Relaxed surfaces of NbScO4 (I-4m2)

Miller indices refer to the conventional cell with roughly a = 3.9 Å, c = 10.4 Å. A slab's termination, or an adsorbate's site, needn't be the most stable one. Unless it was free, the lattice is the bulk crystal's, which may come from another functional.

A (101) slab (4 Nb, 16 O and 4 Sc atoms), relaxed in r2SCAN with the first 10 atoms held:
24
Lattice="3.9343 0 0 -1.9672 5.4621 0 0 0 28.337" pbc="T T F"
Nb 1.967 2.628 11.829
O 0 2.934 11.947
O 1.967 4.464 12.538
Sc 0 5.005 12.747
O 1.967 1.614 13.546
O 0 4.837 14.791
Nb 1.967 1.211 15.499
O 0 1.517 15.617
O 1.967 3.047 16.208
Sc 0 3.588 16.417
O 1.967 2.874 7.281
Nb 1.967 4.313 8.344
O 0 4.712 8.288
O 0 0.875 8.464
Sc 1.967 1.326 8.827
O 1.967 3.276 9.878
O 1.967 0.911 10.926
O 1.967 0.219 17.165
O 0 3.415 18.411
O 0 0.192 19.241
Nb 0 5.251 19.307
Sc 0 2.266 19.983
O 1.967 1.637 20.117
O 0 4.169 20.775

A (112) slab (5 Nb, 20 O and 5 Sc atoms), relaxed in r2SCAN:
30
Lattice="5.564 0 0 0 5.8055 0 0 0 26.795" pbc="T T F"
O 4.187 1.36 7.616
O 5.548 4.524 7.565
Nb 5.271 0.22 8.589
Sc 4.415 3.115 8.584
O 0.219 2.035 9.442
O 4.106 5.102 9.673
O 1.354 5.589 9.903
O 2.892 2.922 10.005
Sc 1.493 1.705 10.972
Nb 2.577 4.6 10.975
O 2.828 0.482 11.928
O 1.344 3.609 12.018
O 0.045 1.445 12.434
O 4.125 4.12 12.357
Sc 4.245 0.237 13.398
Nb 5.375 3.139 13.398
O 4.125 2.159 14.438
O 0.045 4.833 14.361
O 1.344 2.67 14.777
O 2.828 5.797 14.867
Nb 2.577 1.679 15.82
Sc 1.493 4.574 15.823
O 2.892 3.356 16.79
O 1.354 0.689 16.892
O 4.106 1.176 17.122
O 0.219 4.244 17.353
Nb 5.271 0.253 18.206
Sc 4.415 3.163 18.211
O 5.548 1.754 19.23
O 4.187 4.919 19.179

A (213) slab (7 Nb, 28 O and 7 Sc atoms), relaxed in r2SCAN with the first 17 atoms held:
42
Lattice="5.8055 0 0 1.3331 8.6958 0 0 0 26.5911" pbc="T T F"
O 2.185 5.005 11.329
Nb 1.806 0.613 11.48
Sc 4.709 1.948 11.87
O 5.884 6.218 12.137
O 3.534 0.348 12.385
O 2.76 7.587 12.412
O 0.852 1.649 12.892
Nb 1.806 5.953 13.042
Sc 4.709 7.288 13.433
O 4.551 2.862 13.699
O 3.534 5.688 13.947
O 1.427 4.231 13.974
O 6.658 6.99 14.454
Nb 0.473 2.598 14.605
Sc 3.376 3.933 14.995
O 4.551 8.202 15.262
O 2.201 2.333 15.51
O 2.942 7.553 7.427
O 4.26 0.025 7.773
Nb 4.468 7.411 8.436
Sc 1.549 8.385 8.714
O 1.576 4.028 8.99
O 4.172 5.429 9.124
O 6.335 6.836 9.238
O 3.597 8.236 9.851
Nb 3.074 4.053 9.998
Sc 6.062 5.162 10.275
O 0.131 0.83 10.48
O 2.801 2.189 10.752
O 4.909 3.612 10.78
O 0.189 0.835 15.469
O 5.289 3.523 16.063
Nb 6.298 8.105 16.271
Sc 2.147 0.522 16.505
O 3.197 4.928 16.686
O 5.929 6.297 17.068
O 2.204 7.783 17.295
O 3.96 0.401 17.448
Nb 5.063 4.784 17.704
Sc 2.169 5.788 18.051
O 0.81 4.317 18.58
O 3.915 5.391 19.023

A (116) slab (8 Nb, 32 O and 8 Sc atoms), relaxed in r2SCAN:
48
Lattice="5.564 0 0 0 9.7785 0 0 0 25.9385" pbc="T T F"
O 4.952 1.507 7.435
O 2.422 6.549 7.624
O 2.723 3.442 8.103
Sc 1.515 4.826 8.099
O 4.226 8.438 8.249
Nb 5.463 0.035 8.332
O 1.597 9.048 8.794
O 5.461 4.127 9.045
Sc 4.07 2.632 9.166
Nb 2.852 7.424 9.196
O 1.49 5.981 9.906
O 5.264 0.857 9.95
O 4.233 6.485 10.224
O 2.65 1.71 10.507
Nb 0.018 5.067 10.804
Sc 1.442 0.129 10.949
O 2.722 8.397 10.989
O 4.088 3.733 11.148
O 1.265 3.96 11.824
O 0.027 8.952 12.108
Nb 2.834 2.688 12.185
Sc 4.088 7.569 12.228
O 5.438 6.035 12.482
O 1.454 1.233 12.778
O 4.236 1.703 13.16
O 2.656 6.68 13.456
Sc 1.306 5.146 13.71
Nb 0.052 0.248 13.754
O 2.809 3.763 13.831
O 4.047 8.755 14.115
O 1.306 8.982 14.791
O 5.504 4.317 14.949
Sc 4.224 2.807 14.99
Nb 2.8 7.647 15.135
O 5.432 1.226 15.431
O 1.451 6.23 15.715
O 2.482 2.079 15.988
O 4.272 6.733 16.032
Nb 0.07 5.291 16.743
Sc 1.288 0.304 16.773
O 2.679 8.587 16.894
O 4.379 3.667 17.144
Nb 2.681 2.901 17.607
O 1.444 4.277 17.689
Sc 4.297 7.889 17.84
O 5.505 9.273 17.836
O 5.204 6.166 18.314
O 2.17 1.43 18.504

A (100) slab (6 Nb, 24 O and 6 Sc atoms), relaxed in r2SCAN with the first 12 atoms held:
36
Lattice="3.9343 0 0 0 10.1911 0 0 0 24.7358" pbc="T T F"
Nb 0 0 11.384
O 1.967 0.327 11.384
O 0 1.968 11.384
Sc 1.967 2.548 11.384
O 1.967 4.768 11.384
O 0 8.223 11.384
O 1.967 3.127 13.351
Nb 1.967 5.096 13.351
O 0 5.423 13.351
O 1.967 7.064 13.351
Sc 0 7.643 13.351
O 0 9.864 13.351
O 0 9.136 6.585
O 0 2.246 6.952
Sc 1.967 2.801 7.41
O 1.967 4.812 7.508
Nb 0 0.324 7.608
O 1.967 0.718 7.753
O 1.967 7.184 9.235
Nb 1.967 5.153 9.302
O 1.967 3.137 9.391
O 0 9.76 9.41
O 0 5.52 9.492
Sc 0 7.649 9.482
O 1.967 0.424 15.243
Sc 1.967 2.553 15.253
O 1.967 4.665 15.326
O 0 8.233 15.345
Nb 0 0.057 15.433
O 0 2.089 15.501
O 0 5.813 16.983
Nb 1.967 5.42 17.128
O 0 9.908 17.228
Sc 0 7.897 17.326
O 1.967 7.342 17.783
O 1.967 4.041 18.15

A (102) slab (7 Nb, 28 O and 7 Sc atoms), relaxed in r2SCAN with the first 18 atoms held:
42
Lattice="3.9343 0 0 0 12.8754 0 0 0 26.8021" pbc="T T F"
O 1.967 1.984 11.413
O 1.967 11.841 11.567
Sc 0 2.443 11.767
Nb 0 5.662 11.767
O 1.967 5.921 11.967
O 1.967 9.34 12.121
O 0 7.22 12.97
O 0 4.201 13.124
Sc 1.967 7.679 13.324
Nb 1.967 10.898 13.324
O 0 11.157 13.524
O 0 1.7 13.678
O 1.967 12.455 14.527
O 1.967 9.436 14.681
Sc 0 0.039 14.881
Nb 0 3.258 14.881
O 1.967 3.517 15.081
O 1.967 6.935 15.235
O 0 6.849 7.396
O 1.967 4.553 8.29
Sc 0 4.913 8.536
Nb 0 7.992 8.752
O 1.967 8.464 8.768
O 1.967 11.97 8.963
O 0 9.81 9.736
O 0 6.662 10.038
Sc 1.967 10.155 10.092
Nb 1.967 0.321 10.288
O 0 0.784 10.259
O 0 4.158 10.57
O 0 1.759 16.22
O 0 4.739 16.271
Sc 1.967 5.381 16.394
Nb 1.967 8.43 16.57
O 0 8.846 16.682
O 0 12.097 16.769
O 1.967 6.966 17.687
Nb 0 0.671 18.002
O 1.967 9.946 17.958
Sc 0 10.535 18.033
O 1.967 1.128 18.232
O 0 12.194 19.238
